Relaxed structures from a DFT study of a Si dangling bond (backed by two Si and one O) near the interface of SiO2 on Si0.75Ge0.25(001) strained to Si

They can include metastable forms and reference structures, such as a clean host or a free molecule. Learned potentials proposed many of the starting structures, and made any amorphous part.

A reaction's end (Ge20H7O69Si113, charge +1), relaxed in r2SCAN:
209
Lattice="10.8886 0 0 0 10.8886 0 0.5327 0.1803 30.2467" pbc="T T T"
O 2.804 8.23 0.139
O 8.3 2.736 0.24
Si 4.675 3.862 0.476
Si 1.605 7.19 0.572
Si 3.935 9.354 0.6
Si 1.315 1.344 0.712
Si 7.266 1.552 0.747
Si 7.455 7.403 0.739
Si 9.145 9.135 0.736
Si 9.42 3.804 0.828
H 3.304 4.551 1.018
Si 5.579 8.236 1.915
Si 2.826 0.063 1.961
Si 8.317 5.555 1.96
Si 0.073 8.253 1.984
Si 5.74 2.719 2.142
Si 2.612 5.61 2.053
Si 8.293 10.858 2.095
Si 10.904 2.622 2.168
Si 4.239 6.826 3.291
Si 1.47 9.588 3.348
Si 4.183 1.405 3.352
Si 1.422 4.064 3.388
Si 7.013 4.199 3.418
Si 9.687 6.83 3.382
Si 6.839 9.571 3.406
Si 9.599 1.295 3.526
Si 2.863 2.779 4.737
Si 2.852 8.202 4.671
Si 8.283 8.211 4.715
Ge 5.503 0.037 4.804
Si 8.303 2.774 4.794
Ge 0.095 5.449 4.81
Ge 5.531 5.462 4.773
Ge 0.115 10.842 4.85
Ge 1.504 1.411 6.17
Ge 6.922 1.429 6.19
Si 4.178 4.097 6.177
Si 9.636 4.071 6.213
Ge 1.529 6.857 6.151
Ge 6.942 6.865 6.163
Si 4.148 9.52 6.158
Si 9.6 9.495 6.197
Si 8.284 5.447 7.546
Si 5.534 8.211 7.544
Si 10.991 8.174 7.547
Si 2.832 10.889 7.547
Si 11.003 2.741 7.579
Si 5.537 2.772 7.565
Si 2.858 5.465 7.559
Si 8.285 10.902 7.556
Si 4.175 1.394 8.885
Si 9.627 1.382 8.933
Si 1.503 4.085 8.91
Si 6.932 4.098 8.919
Si 4.196 6.846 8.926
Si 9.643 6.805 8.896
Si 1.465 9.53 8.904
Si 6.907 9.552 8.907
Si 8.284 8.176 10.232
Si 2.871 2.752 10.284
Si 8.287 2.758 10.306
Ge 10.992 5.417 10.287
Ge 5.559 5.452 10.31
Si 2.839 8.214 10.288
Ge 5.515 10.923 10.282
Ge 10.983 10.873 10.313
Ge 1.523 1.384 11.694
Ge 6.88 1.427 11.716
Si 4.206 4.078 11.709
Si 9.645 4.073 11.717
Ge 1.504 6.804 11.686
Ge 6.968 6.843 11.71
Si 9.584 9.483 11.659
Si 4.156 9.578 11.694
Si 10.925 8.112 13.017
Si 5.547 8.246 13.008
Si 8.211 10.833 12.997
Si 11.027 2.727 13.062
Si 2.898 5.442 13.08
Si 8.325 5.44 13.108
Si 2.849 10.914 13.145
Si 5.526 2.791 13.174
Si 9.594 1.295 14.261
Si 1.409 9.438 14.322
Si 1.543 4.065 14.419
Si 4.26 6.893 14.38
Si 6.87 9.536 14.44
Si 6.968 4.141 14.514
Si 9.639 6.807 14.509
Si 4.175 1.426 14.571
Si 10.889 10.758 15.594
Si 8.364 2.657 15.714
Si 2.796 8.166 15.704
Ge 11.079 5.417 15.829
Ge 5.761 5.745 15.848
Si 8.268 8.229 15.81
Ge 5.567 10.922 15.916
Si 3.016 2.98 15.952
O 1.069 0.906 16.285
Si 10.068 3.622 16.993
Si 4.199 4.608 17.09
Si 1.807 6.582 17.126
Si 3.945 9.615 17.102
Si 9.414 9.764 17.11
Si 7.288 1.164 17.162
Si 0.804 2.01 17.444
O 2.311 2.63 17.452
Ge 6.936 7.182 17.497
O 3.02 5.614 17.653
O 8.36 10.91 17.658
H 3.014 10.538 17.809
O 5.006 3.983 18.356
H 9.643 3.984 18.357
O 1.102 7.231 18.439
O 9.985 8.975 18.431
O 6.787 2.01 18.463
Si 5.335 8.562 18.608
O 11.194 1.198 18.752
Si 6.308 3.412 19.116
O 7.539 4.476 19.142
O 9.59 6.418 19.179
Si 10.627 7.677 19.174
Si 8.009 6.027 19.369
O 5.932 9.852 19.451
O 4.761 7.522 19.751
Si 10.918 1.229 20.341
O 5.835 3.125 20.618
O 9.329 1.164 20.707
O 11.038 8.131 20.67
O 0.663 2.602 20.878
O 4.657 0.789 21.019
O 7.745 6.333 20.955
Si 5.641 10.401 20.953
O 0.71 10.775 20.958
O 3.25 2.96 21.256
Si 4.564 7.66 21.358
Si 4.713 2.343 21.472
O 1.58 4.965 21.609
Si 10.95 9.441 21.614
O 7.045 10.868 21.575
O 3.037 7.262 21.707
Si 8.598 0.246 21.838
Si 1.767 3.346 21.781
O 4.933 9.187 21.773
O 9.374 9.716 21.893
O 5.515 6.653 22.186
Si 7.017 6.103 22.388
Si 2.326 6.066 22.527
O 7.011 4.544 22.856
O 5.219 2.523 23.005
O 0.832 9.169 23.002
O 8.726 0.981 23.264
O 1.484 2.838 23.289
O 3.467 5.229 23.32
O 7.7 6.967 23.579
O 1.351 6.682 23.654
Si 6.221 3.5 23.822
H 1.954 3.244 24.023
Si 0.683 8.06 24.162
O 10.026 7.762 24.431
Si 8.105 1.214 24.724
O 7.209 2.564 24.698
Si 3.937 5.137 24.849
O 5.357 4.382 24.876
Si 8.605 7.212 24.89
O 7.229 10.799 25.183
O 4.07 6.603 25.507
O 1.355 8.592 25.518
O 2.777 4.245 25.561
O 9.359 1.449 25.721
O 8.778 5.799 25.688
O 7.985 8.331 25.894
O 5.473 8.836 25.976
H 2.841 10.579 26.043
Si 6.935 9.534 26.158
O 0.799 2.701 26.384
Si 4.556 7.663 26.628
Si 2.157 9.428 26.639
Si 10.188 2.245 26.841
Si 2.079 3.567 26.843
O 9.387 3.615 27.197
Si 9.02 5.195 27.164
O 3.262 8.396 27.275
O 3.175 2.592 27.533
O 5.37 4.099 27.581
O 5.385 6.793 27.741
O 7.016 10.107 27.687
O 5.458 1.357 27.78
O 1.122 9.969 27.769
O 1.689 4.742 27.879
O 10.241 6.03 27.864
O 7.65 5.393 28.003
O 10.367 1.209 28.082
Si 4.672 2.726 28.1
Si 6.066 5.418 28.242
Si 6.197 0.204 28.669
Si 0.602 5.533 28.771
Si 11.071 10.809 28.776
O 9.97 9.802 29.427
O 1.388 6.751 29.501
O 5.102 10.227 29.502
H 7.702 7.328 29.554
O 7.191 0.98 29.681
O 4.648 2.898 29.729
O 10.894 4.499 29.852
O 5.822 5.274 29.869
O 1.046 0.433 30.04
H 2.429 2.535 30.061

A reaction's end (Ge20H7O69Si113, charge +1), relaxed in r2SCAN:
209
Lattice="10.8886 0 0 0 10.8886 0 0.5327 0.1803 30.2467" pbc="T T T"
O 2.828 8.194 0.148
O 8.346 2.709 0.251
Si 1.046 1.552 0.485
Si 4.375 4.098 0.618
Si 1.664 7.094 0.576
Si 3.993 9.26 0.613
Si 7.26 1.564 0.746
Si 7.463 7.374 0.735
Si 9.146 9.102 0.73
Si 9.419 3.815 0.844
H 2.461 1.003 1.01
Si 2.818 5.419 1.837
Si 0.094 8.192 1.94
Si 5.69 2.773 2.026
Si 8.308 5.541 1.975
Si 5.611 8.172 1.953
Si 3.003 10.803 2.126
Si 8.289 10.843 2.08
Si 10.902 2.655 2.226
Si 1.529 4.087 3.326
Si 4.206 6.77 3.26
Si 1.416 9.557 3.347
Si 4.283 1.434 3.381
Si 6.99 4.157 3.393
Si 9.708 6.808 3.376
Si 6.866 9.546 3.41
Si 9.599 1.259 3.521
Si 2.885 8.189 4.643
Si 2.882 2.766 4.729
Si 8.308 8.186 4.715
Si 8.312 2.765 4.773
Ge 0.146 5.414 4.763
Ge 5.534 5.451 4.753
Ge 5.548 10.897 4.824
Ge 0.116 10.838 4.867
Ge 1.54 6.848 6.125
Ge 6.951 6.843 6.15
Ge 1.528 1.402 6.165
Ge 6.953 1.424 6.196
Si 4.198 4.087 6.171
Si 9.666 4.062 6.18
Si 4.158 9.504 6.151
Si 9.609 9.476 6.204
Si 8.308 5.432 7.525
Si 2.874 5.46 7.545
Si 5.549 8.194 7.535
Si 11.01 8.158 7.539
Si 2.85 10.877 7.543
Si 11.017 2.733 7.565
Si 5.555 2.763 7.561
Si 8.303 10.891 7.563
Si 4.191 1.385 8.88
Si 9.648 1.375 8.93
Si 1.516 4.08 8.897
Si 6.956 4.09 8.909
Si 4.211 6.835 8.92
Si 9.656 6.792 8.887
Si 1.482 9.518 8.897
Si 6.918 9.54 8.902
Si 8.299 8.165 10.224
Si 2.885 2.746 10.274
Si 8.305 2.75 10.302
Ge 5.579 5.443 10.301
Ge 11.006 5.408 10.281
Si 2.855 8.204 10.284
Ge 5.528 10.914 10.28
Ge 11.003 10.864 10.308
Ge 1.54 1.378 11.688
Ge 6.895 1.42 11.711
Si 4.222 4.071 11.701
Si 9.659 4.067 11.715
Ge 1.517 6.796 11.682
Ge 6.982 6.837 11.706
Si 9.598 9.476 11.652
Si 4.169 9.571 11.693
Si 10.938 8.106 13.014
Si 5.56 8.239 13.006
Si 8.225 10.826 12.993
Si 11.042 2.721 13.058
Si 2.914 5.435 13.076
Si 8.338 5.435 13.106
Si 2.863 10.909 13.143
Si 5.539 2.786 13.17
Si 9.607 1.29 14.256
Si 1.422 9.433 14.32
Si 1.558 4.06 14.417
Si 4.272 6.888 14.379
Si 6.883 9.531 14.438
Si 6.979 4.138 14.512
Si 9.651 6.803 14.508
Si 4.188 1.423 14.57
Si 10.9 10.755 15.591
Si 8.377 2.654 15.709
Si 2.807 8.161 15.705
Ge 11.093 5.413 15.826
Si 8.277 8.224 15.811
Ge 5.772 5.743 15.851
Ge 5.581 10.92 15.914
Si 3.028 2.976 15.954
O 1.078 0.901 16.286
Si 10.079 3.619 16.99
Si 4.21 4.605 17.092
Si 1.817 6.579 17.129
Si 3.955 9.616 17.1
Si 9.423 9.762 17.106
Si 7.3 1.165 17.161
Si 0.812 2.005 17.446
O 2.32 2.625 17.452
Ge 6.942 7.185 17.505
O 3.03 5.611 17.655
O 8.371 10.908 17.656
H 3.022 10.543 17.799
H 9.648 3.988 18.35
O 5.02 3.983 18.358
O 1.108 7.223 18.444
O 9.996 8.973 18.426
O 6.804 2.015 18.461
Si 5.343 8.572 18.614
O 11.199 1.192 18.753
Si 6.324 3.415 19.117
O 7.552 4.482 19.149
O 9.595 6.424 19.194
Si 10.635 7.679 19.178
Si 8.014 6.034 19.383
O 5.937 9.868 19.452
O 4.767 7.538 19.762
Si 10.92 1.244 20.342
O 5.853 3.13 20.62
O 9.331 1.193 20.712
O 11.044 8.146 20.671
O 0.673 2.623 20.856
Si 5.637 10.428 20.949
O 4.644 0.81 21.007
O 7.743 6.339 20.97
O 0.701 10.791 20.976
O 3.258 2.995 21.23
Si 4.566 7.687 21.369
Si 4.712 2.362 21.463
O 1.586 4.989 21.604
Si 10.931 9.454 21.616
O 7.035 10.915 21.571
O 3.038 7.289 21.717
Si 8.592 0.27 21.833
Si 1.774 3.368 21.763
O 4.931 9.218 21.775
O 9.35 9.728 21.865
O 5.52 6.694 22.206
Si 7.015 6.126 22.407
Si 2.326 6.088 22.53
O 6.985 4.569 22.875
O 5.199 2.542 23.001
O 0.778 9.178 23.02
O 8.734 0.985 23.271
O 1.496 2.846 23.266
O 3.469 5.257 23.327
O 1.337 6.696 23.648
O 7.712 6.981 23.597
Si 6.197 3.515 23.83
H 1.958 3.252 24.006
Si 0.667 8.064 24.178
O 10.027 7.746 24.511
Si 8.076 1.217 24.716
O 7.197 2.575 24.686
O 5.33 4.376 24.899
Si 3.912 5.134 24.862
Si 8.582 7.227 24.934
O 7.174 10.809 25.138
O 2.733 4.231 25.53
O 1.377 8.607 25.51
O 4.031 6.585 25.552
O 9.3 1.432 25.756
O 8.707 5.821 25.752
O 7.957 8.375 25.907
O 5.436 8.831 25.943
Si 6.879 9.562 26.135
H 2.837 10.606 26.071
O 0.745 2.695 26.356
Si 4.541 7.665 26.643
Si 2.16 9.439 26.644
Si 10.146 2.247 26.849
Si 2.019 3.574 26.813
O 9.357 3.618 27.221
Si 8.957 5.195 27.219
O 3.259 8.415 27.296
O 3.1 2.613 27.539
O 6.917 10.189 27.643
O 5.272 4.148 27.66
O 1.608 4.766 27.82
O 5.395 6.834 27.759
O 1.106 9.965 27.769
O 10.166 6.039 27.932
O 5.35 1.453 27.988
O 10.361 1.212 28.096
O 7.594 5.353 28.07
Si 4.536 2.823 28.241
Si 6.009 5.444 28.322
Si 6.161 0.246 28.708
Si 0.572 5.545 28.775
Si 11.024 10.776 28.759
O 9.933 9.768 29.407
O 1.389 6.749 29.488
H 7.69 7.318 29.553
O 5.115 10.219 29.555
O 7.239 0.95 29.681
H 2.032 2.646 29.685
O 4.327 3.116 29.835
O 10.917 4.495 29.878
O 5.744 5.35 29.93
O 0.986 0.385 30.071

A reaction's end (Ge20H7O69Si113, charge +1), relaxed in r2SCAN:
209
Lattice="10.8886 0 0 0 10.8886 0 0.5327 0.1803 30.2467" pbc="T T T"
H 1.639 2.579 0.089
O 8.339 2.714 0.237
O 2.826 8.205 0.158
Si 1.507 1.205 0.58
Si 4.405 4.101 0.623
Si 1.666 7.108 0.592
Si 3.97 9.305 0.616
Si 7.491 7.437 0.733
Si 7.249 1.576 0.752
Si 9.398 3.831 0.816
Si 9.209 9.164 0.782
H 0.302 1.424 1.603
Si 2.827 5.42 1.827
Si 5.605 8.206 1.934
Si 2.906 0.019 2.013
Si 8.308 5.573 1.961
Si 0.126 8.208 1.987
Si 5.697 2.787 2.05
Si 8.28 10.879 2.116
Si 10.747 2.767 2.398
Si 1.558 4.084 3.338
Si 4.207 6.788 3.255
Si 4.254 1.429 3.352
Si 6.99 4.185 3.4
Si 9.71 6.816 3.381
Si 1.468 9.578 3.358
Si 6.855 9.553 3.42
Si 9.515 1.281 3.638
Si 2.892 2.752 4.743
Si 2.877 8.189 4.657
Si 8.303 8.191 4.721
Si 8.248 2.803 4.849
Ge 0.131 5.407 4.771
Ge 5.525 5.469 4.755
Ge 5.517 10.909 4.811
Ge 0.124 10.838 4.869
Ge 1.543 6.841 6.132
Ge 1.52 1.405 6.179
Ge 6.901 1.414 6.224
Si 4.196 4.092 6.176
Si 9.658 4.071 6.212
Ge 6.945 6.85 6.158
Si 4.154 9.504 6.158
Si 9.608 9.48 6.207
Si 8.299 5.445 7.545
Si 5.545 8.2 7.543
Si 11.002 8.152 7.542
Si 11.013 2.733 7.581
Si 5.529 2.767 7.586
Si 2.868 5.456 7.554
Si 2.843 10.875 7.551
Si 8.293 10.892 7.565
Si 4.171 1.384 8.898
Si 9.638 1.373 8.936
Si 1.512 4.08 8.91
Si 6.947 4.09 8.92
Si 4.206 6.836 8.925
Si 9.65 6.8 8.901
Si 1.475 9.513 8.901
Si 6.913 9.542 8.911
Si 8.292 8.169 10.236
Si 2.871 2.744 10.292
Si 8.297 2.749 10.309
Ge 5.569 5.443 10.309
Ge 10.999 5.408 10.288
Si 2.848 8.202 10.289
Ge 5.52 10.914 10.286
Ge 10.993 10.859 10.311
Ge 1.527 1.372 11.697
Ge 6.887 1.419 11.717
Si 4.215 4.069 11.71
Si 9.654 4.065 11.72
Ge 1.512 6.794 11.687
Ge 6.975 6.834 11.712
Si 9.592 9.476 11.662
Si 4.162 9.568 11.697
Si 10.934 8.103 13.018
Si 5.553 8.236 13.01
Si 8.216 10.825 12.999
Si 11.033 2.718 13.064
Si 2.908 5.433 13.082
Si 8.332 5.432 13.11
Si 2.856 10.905 13.148
Si 5.532 2.782 13.176
Si 9.598 1.289 14.261
Si 1.418 9.428 14.324
Si 1.553 4.056 14.42
Si 4.267 6.885 14.384
Si 6.874 9.528 14.441
Si 6.973 4.135 14.516
Si 9.645 6.8 14.509
Si 4.181 1.417 14.575
Si 10.895 10.752 15.589
Si 8.369 2.651 15.712
Si 2.805 8.159 15.709
Ge 11.087 5.41 15.826
Si 8.271 8.221 15.809
Ge 5.768 5.739 15.853
Ge 5.573 10.913 15.92
Si 3.024 2.971 15.958
O 1.075 0.902 16.274
Si 10.073 3.618 16.99
Si 4.207 4.599 17.096
Si 1.815 6.573 17.126
Si 3.951 9.608 17.112
Si 9.418 9.759 17.103
Si 7.295 1.159 17.161
Si 0.805 2.003 17.436
O 2.313 2.62 17.454
Ge 6.94 7.18 17.502
O 3.027 5.605 17.656
O 8.366 10.904 17.655
H 3.017 10.535 17.811
O 5.015 3.978 18.363
H 9.647 3.979 18.353
O 1.106 7.22 18.437
O 9.99 8.965 18.42
O 6.799 2.008 18.461
Si 5.344 8.56 18.622
O 11.181 1.183 18.734
Si 6.32 3.408 19.119
O 7.547 4.476 19.15
O 9.592 6.41 19.177
Si 10.629 7.668 19.165
Si 8.011 6.028 19.377
O 5.945 9.853 19.461
O 4.78 7.522 19.771
Si 10.916 1.23 20.325
O 5.855 3.115 20.622
O 9.33 1.184 20.707
O 11.033 8.127 20.66
O 0.679 2.602 20.84
O 0.7 10.774 20.944
O 4.654 0.789 21.021
O 7.75 6.343 20.963
Si 5.647 10.41 20.96
O 3.265 2.958 21.234
Si 4.578 7.669 21.379
Si 4.723 2.343 21.47
O 1.618 4.964 21.548
Si 10.932 9.442 21.594
O 7.042 10.904 21.582
Si 1.781 3.347 21.745
O 3.049 7.276 21.722
Si 8.599 0.263 21.835
O 4.947 9.198 21.787
O 9.355 9.721 21.862
O 5.531 6.673 22.218
Si 7.035 6.119 22.405
Si 2.319 6.062 22.502
O 7.016 4.558 22.86
O 5.214 2.539 23.005
O 0.792 9.167 22.988
O 8.747 0.983 23.269
O 1.481 2.856 23.255
O 3.446 5.248 23.338
O 1.261 6.646 23.565
O 7.739 6.972 23.594
Si 6.218 3.516 23.822
H 1.964 3.242 23.992
Si 0.674 8.037 24.128
O 10.037 7.791 24.529
Si 8.094 1.222 24.715
O 7.212 2.578 24.685
O 5.358 4.399 24.878
Si 3.929 5.138 24.863
Si 8.598 7.238 24.936
O 7.192 10.814 25.141
O 1.489 8.523 25.415
O 4.047 6.594 25.545
O 2.787 4.213 25.56
O 9.321 1.446 25.748
O 8.746 5.836 25.756
O 7.951 8.371 25.909
O 5.438 8.849 25.949
H 2.836 10.592 26.035
Si 6.886 9.569 26.139
O 0.759 2.727 26.345
Si 4.544 7.675 26.64
Si 2.161 9.407 26.575
Si 10.165 2.265 26.84
Si 2.032 3.588 26.835
O 9.364 3.628 27.221
Si 8.962 5.202 27.225
O 3.257 8.421 27.292
O 3.072 2.623 27.618
O 0.99 9.894 27.591
O 6.935 10.198 27.646
O 5.254 4.161 27.652
O 1.611 4.803 27.811
O 5.393 6.845 27.759
O 5.358 1.457 27.96
O 10.152 6.036 27.981
O 10.396 1.235 28.084
O 7.585 5.356 28.053
Si 4.547 2.824 28.243
Si 6.004 5.452 28.314
Si 6.158 0.251 28.702
Si 11.13 10.807 28.678
Si 0.577 5.545 28.795
O 1.373 6.755 29.517
H 7.746 7.366 29.546
O 10.078 9.901 29.508
O 5.106 10.22 29.534
O 1.388 0.411 29.731
O 7.22 0.957 29.695
O 4.406 3.091 29.845
O 10.961 4.457 29.888
O 5.753 5.36 29.925

A reaction's end (Ge20H7O69Si113, charge +1), relaxed in r2SCAN:
209
Lattice="10.8886 0 0 0 10.8886 0 0.5327 0.1803 30.2467" pbc="T T T"
O 8.191 2.779 0.143
O 2.803 8.218 0.148
Si 1.303 1.198 0.637
Si 4.427 4.121 0.616
Si 1.647 7.129 0.586
Si 3.927 9.338 0.607
Si 7.201 1.584 0.728
Si 7.473 7.403 0.742
Si 9.341 3.788 0.76
Si 9.165 9.139 0.75
Si 2.881 5.488 1.818
Si 5.597 8.237 1.912
Si 2.828 0.044 1.989
Si 10.639 2.301 1.988
Si 8.316 5.538 1.966
Si 0.103 8.222 1.972
Si 5.67 2.778 2.058
Si 8.279 10.886 2.077
H 0.939 3.284 2.457
Si 4.215 1.416 3.33
Si 4.245 6.824 3.272
Si 6.996 4.161 3.394
Si 9.7 6.821 3.364
Si 1.479 9.556 3.355
Si 6.851 9.57 3.402
Si 1.714 4.292 3.476
Si 9.541 1.227 3.636
Si 2.883 8.188 4.667
Si 8.3 8.202 4.707
Ge 5.509 0.034 4.796
Si 2.918 2.753 4.766
Si 8.282 2.786 4.817
Ge 0.11 5.447 4.791
Ge 5.548 5.464 4.752
Ge 0.146 10.802 4.876
Ge 1.513 1.408 6.178
Ge 6.92 1.415 6.204
Si 4.221 4.102 6.191
Si 9.662 4.06 6.208
Ge 1.555 6.853 6.152
Ge 6.955 6.857 6.154
Si 4.16 9.513 6.156
Si 9.61 9.471 6.212
Si 8.308 5.447 7.537
Si 5.549 8.203 7.54
Si 2.851 10.884 7.548
Si 11.016 2.734 7.586
Si 5.556 2.765 7.585
Si 2.875 5.454 7.562
Si 11.007 8.157 7.556
Si 8.295 10.889 7.56
Si 4.185 1.388 8.894
Si 9.638 1.371 8.935
Si 1.519 4.077 8.915
Si 6.961 4.096 8.921
Si 4.212 6.84 8.926
Si 9.658 6.794 8.904
Si 1.483 9.523 8.903
Si 6.919 9.541 8.91
Si 8.298 8.167 10.235
Si 2.883 2.744 10.292
Si 8.304 2.751 10.311
Ge 5.577 5.446 10.308
Ge 11.007 5.406 10.293
Si 2.854 8.206 10.289
Ge 5.527 10.914 10.285
Ge 10.998 10.864 10.313
Ge 1.535 1.374 11.698
Ge 6.891 1.421 11.717
Si 4.222 4.072 11.71
Si 9.661 4.065 11.723
Ge 1.518 6.797 11.688
Ge 6.981 6.836 11.713
Si 9.597 9.476 11.66
Si 4.168 9.57 11.698
Si 10.939 8.105 13.019
Si 5.558 8.238 13.011
Si 8.222 10.826 12.997
Si 11.041 2.719 13.066
Si 2.914 5.436 13.082
Si 8.337 5.433 13.111
Si 2.861 10.906 13.149
Si 5.538 2.784 13.177
Si 9.603 1.288 14.26
Si 1.423 9.429 14.325
Si 1.559 4.058 14.421
Si 4.272 6.887 14.385
Si 6.88 9.53 14.441
Si 6.978 4.136 14.517
Si 9.65 6.802 14.51
Si 4.186 1.419 14.575
Si 10.899 10.752 15.59
Si 8.375 2.652 15.712
Si 2.81 8.16 15.711
Ge 11.092 5.412 15.825
Si 8.275 8.222 15.81
Ge 5.771 5.739 15.854
Ge 5.578 10.914 15.918
Si 3.027 2.972 15.959
O 1.078 0.904 16.274
Si 10.078 3.62 16.988
Si 4.211 4.6 17.097
Si 1.819 6.574 17.128
Si 3.956 9.611 17.112
Si 9.423 9.759 17.104
Si 7.299 1.16 17.16
Si 0.807 2.004 17.437
O 2.316 2.62 17.455
Ge 6.942 7.181 17.503
O 3.031 5.606 17.656
O 8.37 10.904 17.655
H 3.022 10.539 17.807
O 5.018 3.978 18.363
H 9.652 3.984 18.351
O 1.108 7.219 18.439
O 9.993 8.964 18.42
O 6.8 2.007 18.459
Si 5.348 8.563 18.624
O 11.176 1.184 18.732
Si 6.324 3.407 19.119
O 7.552 4.473 19.143
O 9.594 6.411 19.179
Si 10.631 7.668 19.168
Si 8.013 6.025 19.377
O 5.95 9.855 19.46
O 4.779 7.526 19.771
Si 10.916 1.235 20.325
O 5.86 3.116 20.621
O 9.331 1.194 20.713
O 11.034 8.131 20.661
O 0.685 2.608 20.83
O 0.699 10.778 20.943
O 4.652 0.792 21.011
O 7.744 6.335 20.96
Si 5.648 10.415 20.958
O 3.269 2.968 21.23
Si 4.576 7.673 21.379
Si 4.724 2.345 21.467
O 1.616 4.971 21.546
Si 10.929 9.447 21.594
O 7.04 10.914 21.58
Si 1.783 3.354 21.74
O 3.046 7.283 21.721
Si 8.598 0.271 21.838
O 4.948 9.203 21.785
O 9.351 9.727 21.856
O 5.528 6.677 22.217
Si 7.03 6.117 22.405
Si 2.314 6.071 22.502
O 7.006 4.559 22.868
O 5.213 2.533 23.002
O 0.785 9.175 22.99
O 1.481 2.857 23.247
O 8.746 0.984 23.276
O 3.439 5.256 23.338
O 1.252 6.655 23.562
O 7.744 6.975 23.582
Si 6.209 3.512 23.827
H 1.954 3.245 23.989
Si 0.669 8.045 24.131
O 10.032 7.803 24.536
Si 8.086 1.218 24.721
O 7.205 2.575 24.689
O 5.339 4.388 24.879
Si 3.912 5.133 24.865
Si 8.594 7.237 24.931
O 7.184 10.807 25.136
O 1.49 8.533 25.413
O 2.758 4.211 25.547
O 4.032 6.583 25.556
O 8.745 5.826 25.737
O 9.309 1.437 25.762
O 7.93 8.36 25.904
O 5.417 8.845 25.931
Si 6.867 9.561 26.128
H 2.812 10.604 26.069
O 0.754 2.702 26.366
Si 4.529 7.676 26.64
Si 2.143 9.409 26.591
Si 2.026 3.579 26.834
Si 10.156 2.249 26.858
O 9.365 3.625 27.222
Si 8.967 5.201 27.209
O 3.244 8.42 27.296
O 3.09 2.63 27.599
O 5.264 4.179 27.645
O 0.96 9.876 27.603
O 6.904 10.187 27.637
O 1.609 4.792 27.814
O 5.394 6.86 27.758
O 10.162 6.045 27.948
O 5.37 1.477 27.957
O 7.593 5.373 28.04
O 10.374 1.216 28.104
Si 4.554 2.842 28.239
Si 6.013 5.468 28.307
Si 6.126 0.24 28.69
Si 11.064 10.755 28.697
Si 0.569 5.545 28.781
O 9.964 9.82 29.444
O 1.373 6.744 29.517
O 5.053 10.224 29.506
H 7.738 7.34 29.553
O 7.185 0.901 29.713
O 1.24 0.275 29.848
O 4.423 3.131 29.836
O 10.919 4.473 29.871
O 5.775 5.382 29.923
H 2.321 2.541 30.13
